Relaxed structures: amorphous Ni83Ti17

A learned potential made each cell by melting and quenching, and DFT then relaxed it at 0 K.

A cell of the glass, with its volume free (Ni83Ti17), relaxed in r2SCAN:
100
Lattice="10.4574 0 0 0 10.4574 0 0 0 10.4574" pbc="T T T"
Ni 3.327 0.65 0.03
Ni 7.894 1.36 0.222
Ti 3.876 2.928 0.34
Ti 9.878 3.022 0.322
Ni 8.558 5.252 0.272
Ni 6.533 3.385 0.412
Ni 8.913 9.521 0.517
Ni 2.268 6.138 0.637
Ni 4.622 9.253 0.706
Ni 4.511 5.145 0.779
Ti 0.087 7.26 0.908
Ni 1.734 3.995 1
Ni 5.631 1.077 1.055
Ni 5.921 7.402 1.118
Ni 0.728 9.723 1.132
Ni 1.515 1.531 1.402
Ni 9.511 1.04 1.985
Ni 8.271 3.454 1.997
Ni 10.132 5.176 2.01
Ni 8.184 7.195 1.99
Ni 6.605 5.277 2.053
Ti 3.445 7.527 2.105
Ti 7.173 9.596 2.096
Ni 2.776 9.872 2.065
Ni 3.732 1.424 2.345
Ni 5.281 3.272 2.462
Ni 0.383 3.095 2.721
Ni 9.654 9.063 2.707
Ni 7.124 1.557 2.794
Ni 1.843 5.731 2.95
Ni 5.018 9.882 2.952
Ni 4.332 5.465 3.083
Ti 2.759 3.308 3.259
Ni 1.458 8.595 3.424
Ni 10.168 7.02 3.596
Ti 0.718 0.588 3.743
Ti 8.373 5.414 3.711
Ti 5.903 7.376 3.724
Ni 8.56 0.122 4.031
Ni 9.101 2.577 4.06
Ni 5.152 1.53 4.203
Ni 6.961 3.596 4.188
Ni 8.027 8.187 4.274
Ni 3.026 0.301 4.364
Ni 3.73 8.503 4.4
Ni 0.105 4.844 4.511
Ni 4.845 3.887 4.868
Ni 0.905 2.751 5.058
Ni 5.924 9.787 5.11
Ni 2.495 4.639 5.231
Ti 1.704 6.918 5.182
Ni 10.112 8.986 5.152
Ni 7.28 1.584 5.28
Ni 4.302 6.204 5.307
Ni 6.721 5.61 5.425
Ni 3.251 2.289 5.598
Ni 1.892 9.248 5.818
Ni 9.675 1.218 5.878
Ni 9.07 6.537 5.889
Ni 8.119 9.891 6.215
Ti 9.036 3.686 6.274
Ni 6.812 7.784 6.301
Ni 1.516 1.016 6.464
Ni 5.369 1.786 6.624
Ni 3.766 0.067 6.707
Ti 4.485 8.196 6.708
Ni 6.63 3.724 6.85
Ni 0.454 5.354 6.88
Ni 4.042 4.032 7.013
Ni 0.408 7.71 7.109
Ni 2.849 6.089 7.239
Ti 1.689 3.389 7.359
Ni 10.339 10.019 7.355
Ni 7.78 1.668 7.495
Ni 5.292 5.934 7.518
Ni 6.236 10.05 7.526
Ni 8.606 8.24 7.772
Ti 7.655 5.815 7.898
Ni 2.451 8.431 7.968
Ni 10.116 2.101 8.109
Ni 3.65 1.98 8.311
Ti 1.839 0.17 8.693
Ni 6.175 7.888 8.668
Ni 9.668 6.399 8.797
Ni 8.474 10.357 8.773
Ni 8.081 3.536 8.943
Ni 5.316 3.903 8.932
Ni 4.35 9.631 8.897
Ni 1.475 6.608 9.048
Ti 5.957 1.501 9.12
Ni 0.317 4.425 9.16
Ni 2.906 4.559 9.231
Ni 0.07 8.684 9.348
Ti 4.08 6.973 9.509
Ni 1.636 2.417 9.625
Ni 6.393 5.727 9.94
Ni 10.287 0.74 10.064
Ni 8.069 7.568 10.064
Ni 6.642 9.671 10.089
Ni 2.408 8.61 10.375

A cell of the glass, with its volume free (Ni83Ti17), relaxed in r2SCAN:
100
Lattice="10.4512 0 0 0 10.4512 0 0 0 10.4512" pbc="T T T"
Ni 1.518 0.486 0.121
Ni 5.54 7.018 0.155
Ni 6.318 4.548 0.324
Ni 3.031 7.105 0.425
Ni 3.829 3.314 0.57
Ti 8.642 5.949 0.758
Ni 7.773 8.299 0.793
Ni 9.992 9.488 0.824
Ni 2.07 4.911 0.928
Ni 4.03 0.93 0.967
Ni 0.626 7.171 1.088
Ni 6.19 10.128 1.061
Ti 6.144 2.19 1.273
Ni 8.364 3.606 1.297
Ni 8.319 1.128 1.457
Ni 2.433 9.338 1.649
Ti 4.422 5.305 1.793
Ni 0.259 3.146 1.9
Ni 4.552 8.227 1.946
Ni 2.328 2.052 2.066
Ni 0.244 0.79 2.207
Ni 6.717 6.496 2.182
Ni 0.173 5.338 2.383
Ni 2.412 6.629 2.631
Ni 9.104 7.406 2.696
Ni 4.48 2.733 2.789
Ni 6.437 4.162 2.802
Ti 8.688 9.79 2.914
Ni 0.597 8.81 3.015
Ni 6.592 8.763 2.972
Ti 4.456 0.046 3.105
Ni 2.283 4.204 3.346
Ni 6.743 0.817 3.431
Ni 8.521 5.144 3.393
Ti 8.794 2.63 3.589
Ni 2.048 0.207 3.7
Ni 4.768 6.676 3.702
Ni 3.067 8.435 3.909
Ni 0.984 2.31 4.014
Ni 0.583 6.701 4.224
Ni 4.419 4.421 4.445
Ni 10.064 0.424 4.509
Ti 7.218 7.208 4.634
Ni 3.461 2.078 4.732
Ni 0.034 4.395 4.651
Ni 6.046 2.664 4.77
Ni 5.206 8.811 4.834
Ni 9.52 8.411 4.935
Ni 2.762 6.049 4.966
Ni 6.823 4.858 5.053
Ni 7.583 9.673 5.213
Ti 1.277 8.855 5.437
Ni 8.081 1.498 5.623
Ni 9.166 6.145 5.595
Ni 3.487 10.21 5.589
Ni 5.122 6.339 5.938
Ti 5.671 0.655 5.99
Ni 1.582 0.957 5.956
Ni 10.241 2.411 6.073
Ti 2.008 3.652 6.061
Ni 3.379 7.961 6.334
Ni 0.888 5.874 6.506
Ti 8.493 3.981 6.613
Ni 9.887 10.301 6.711
Ti 4.869 3.941 6.766
Ni 6.297 8.397 6.819
Ni 7.262 6.181 6.993
Ni 3.714 1.705 7.085
Ni 3.177 5.708 7.281
Ni 6.69 2.43 7.415
Ti 8.623 8.275 7.374
Ni 7.426 0.031 7.605
Ni 0.665 8 7.679
Ni 4.564 9.662 7.758
Ti 2.164 9.987 7.926
Ni 9.025 1.788 8.013
Ni 0.209 3.862 8.06
Ni 9.527 6.011 8.106
Ni 1.097 1.681 8.2
Ni 5.227 6.921 8.254
Ni 2.763 3.613 8.395
Ni 6.264 4.745 8.448
Ni 3.07 7.704 8.584
Ni 10.259 10.139 8.983
Ni 5.013 2.908 9.084
Ni 8.428 4.212 9.142
Ti 1.443 5.939 9.13
Ni 6.423 8.841 9.241
Ni 5.689 0.675 9.295
Ni 3.281 1.266 9.267
Ni 7.487 6.714 9.259
Ni 4.053 5.282 9.601
Ni 9.592 7.85 9.659
Ni 7.367 2.295 9.75
Ni 1.414 8.664 9.933
Ni 8.087 10.37 9.894
Ti 9.872 1.983 10.24
Ti 4.098 9.276 10.173
Ni 1.641 2.853 10.27
Ni 10.373 4.567 10.397

A cell of the glass, with its volume free (Ni83Ti17), relaxed in r2SCAN:
100
Lattice="10.4442 0 0 0 10.4442 0 0 0 10.4442" pbc="T T T"
Ni 7.876 3.533 0.035
Ni 2.616 6.161 0.042
Ni 5.54 2.66 0.074
Ni 9.36 7.678 0.08
Ti 7.489 1.144 0.2
Ti 10.08 10.182 0.349
Ti 4.159 8.021 0.825
Ni 0.365 6.162 0.928
Ni 6.775 7.575 0.897
Ni 5.99 9.817 0.909
Ti 4.088 0.686 1.172
Ni 1.237 1.731 1.195
Ti 6.072 4.959 1.216
Ni 8.378 5.632 1.282
Ni 1.986 9.772 1.32
Ti 10.08 3.816 1.675
Ni 8.332 9.436 1.682
Ni 9.191 1.625 1.943
Ti 3.071 3.345 1.861
Ni 3.849 5.657 1.945
Ni 2.088 7.456 2.005
Ni 5.27 2.378 2.371
Ni 7.432 3.278 2.37
Ni 10.255 8.021 2.458
Ni 1.541 5.156 2.584
Ni 7.016 0.822 2.655
Ni 0.089 10.364 2.731
Ni 3.912 9.143 2.814
Ni 8.02 7.268 2.932
Ni 5.658 6.778 3.046
Ni 2.519 0.838 3.061
Ni 6.375 9.023 3.101
Ni 9.741 5.733 3.317
Ni 1.218 2.821 3.525
Ni 5.176 4.368 3.549
Ni 1.834 9.079 3.774
Ni 4.927 0.488 3.891
Ni 9.185 3.421 3.935
Ni 3.454 6.974 3.894
Ni 8.792 9.219 4.059
Ni 8.784 1.153 4.238
Ni 2.952 4.594 4.249
Ti 7.298 5.179 4.168
Ni 3.767 2.416 4.265
Ni 1.159 6.915 4.4
Ni 6.47 2.449 4.481
Ni 0.665 0.84 4.731
Ni 0.643 4.655 4.938
Ni 7.004 7.661 5.088
Ti 4.935 8.745 5.075
Ni 6.897 10.347 5.109
Ni 5.079 6.002 5.375
Ti 9.37 7.204 5.399
Ti 2.838 0.3 5.561
Ni 0.544 9.058 5.681
Ni 8.844 4.725 5.906
Ni 2.857 8.12 5.91
Ni 2.033 2.819 6.01
Ni 4.273 3.759 6.033
Ti 10.022 2.51 6.123
Ni 5.135 1.376 6.299
Ni 2.696 5.698 6.276
Ni 9.005 10.186 6.263
Ni 7.771 1.819 6.377
Ni 6.511 3.743 6.555
Ni 7.075 5.949 6.851
Ni 0.9 7.063 6.858
Ni 0.671 0.618 7.086
Ni 5.437 7.612 7.174
Ni 0.464 4.671 7.258
Ni 7.789 8.195 7.297
Ni 4.274 9.695 7.378
Ti 6.753 10.298 7.577
Ni 2.969 1.283 7.734
Ni 4.736 5.391 7.678
Ni 9.27 6.266 7.765
Ni 1.894 9.223 7.778
Ni 8.767 3.53 8.031
Ni 4.701 2.916 8.205
Ti 2.612 4.215 8.163
Ti 9.963 8.787 8.22
Ni 0.865 2.593 8.355
Ti 3.218 7.323 8.377
Ni 9.037 0.833 8.452
Ni 6.922 2.166 8.552
Ni 6.447 4.501 8.961
Ni 0.843 6.283 9.02
Ni 5.088 0.694 9.205
Ti 7.494 6.627 9.272
Ni 5.563 8.677 9.282
Ni 1.285 0.466 9.429
Ni 9.655 4.826 9.741
Ni 7.852 9.297 9.663
Ni 3.324 9.669 9.654
Ni 5.105 6.374 9.83
Ni 3.051 2.137 9.967
Ni 9.898 2.298 10.126
Ni 4.035 4.345 10.125
Ni 1.345 8.288 10.078
Ni 1.459 4.006 10.419

A cell of the glass, with its volume free (Ni83Ti17), relaxed in r2SCAN:
100
Lattice="10.4411 0 0 0 10.4411 0 0 0 10.4411" pbc="T T T"
Ni 1.613 7.445 0.063
Ni 10.207 9.276 0.244
Ni 3.298 5.689 0.34
Ni 4.764 1.834 0.488
Ti 6.021 6.061 0.5
Ni 6.858 10.176 0.599
Ti 8.915 4.997 0.725
Ni 2.501 3.027 0.82
Ni 1.101 5.062 0.849
Ni 0.479 1.22 1.019
Ni 2.784 0.618 1.195
Ni 4.66 4.051 1.346
Ni 8.776 2.576 1.397
Ni 10.235 7.044 1.437
Ni 5.556 8.332 1.352
Ti 8.169 8.186 1.578
Ni 3.176 8.741 1.571
Ni 8.805 0.106 1.974
Ti 6.628 1.863 2.036
Ni 4.921 0.029 2.068
Ni 0.331 3.392 2.165
Ni 6.895 4.431 2.213
Ni 4.327 6.399 2.307
Ti 0.827 9.6 2.42
Ti 1.983 6.83 2.462
Ni 2.704 4.47 2.614
Ni 4.238 2.23 2.925
Ni 1.914 2.051 3.02
Ni 8.705 5.956 2.951
Ni 6.515 6.821 2.96
Ni 6.881 9.392 3.209
Ni 10.152 1.399 3.365
Ni 3.008 0.069 3.54
Ni 8.732 3.53 3.539
Ni 0.508 5.264 3.488
Ni 4.834 4.504 3.756
Ni 10.298 7.576 3.814
Ti 4.629 8.448 3.805
Ni 7.763 1.044 4.068
Ni 9.096 9.561 4.109
Ni 5.413 0.438 4.336
Ni 2.247 8.325 4.272
Ni 6.208 2.757 4.361
Ni 3.237 6.092 4.449
Ni 7.084 4.994 4.46
Ti 2.503 3.827 4.904
Ti 7.766 7.546 4.892
Ni 0.83 9.967 4.854
Ni 0.192 3.346 5.016
Ni 9.361 5.454 5.29
Ni 5.466 6.448 5.265
Ni 1.771 1.531 5.351
Ni 4.116 2.004 5.413
Ni 9.569 1.222 5.54
Ni 3.542 10.045 5.748
Ti 8.143 3.141 5.846
Ti 1.175 6.552 5.774
Ni 5.83 8.954 5.911
Ni 9.83 8.261 6.087
Ni 3.625 7.646 6.159
Ni 7.969 9.947 6.23
Ti 5.21 4.026 6.349
Ni 6.435 1.343 6.372
Ni 7.284 5.474 6.728
Ni 3.311 5.309 6.839
Ni 1.721 8.754 6.811
Ni 0.95 4.657 7.135
Ni 10.296 10.245 7.119
Ni 0.389 2.288 7.279
Ni 2.769 2.931 7.263
Ni 2.131 0.561 7.447
Ni 9.503 6.392 7.436
Ni 7.675 7.804 7.44
Ni 9.189 4.122 7.672
Ti 5.405 7.093 7.683
Ti 4.523 1.125 7.793
Ni 8.527 1.482 7.785
Ni 3.914 9.128 7.948
Ni 6.733 3.376 7.992
Ni 6.274 9.861 8.081
Ni 2.498 6.93 8.338
Ni 0.266 8.179 8.54
Ti 8.579 9.558 8.765
Ni 4.47 3.109 9.048
Ni 4.846 5.304 8.952
Ni 7.466 5.56 9.04
Ni 0.391 0.683 9.123
Ni 2.378 4.463 9.07
Ni 0.255 5.747 9.27
Ni 6.569 1.448 9.36
Ni 2.62 1.615 9.457
Ni 8.54 3.134 9.579
Ti 2.213 9.558 9.62
Ti 0.469 3.107 9.671
Ni 6.645 8.097 9.693
Ni 8.899 7.255 9.824
Ni 4.173 7.682 9.932
Ni 4.65 10.062 10.056
Ni 8.798 0.909 10.228
Ni 6.502 3.666 10.428
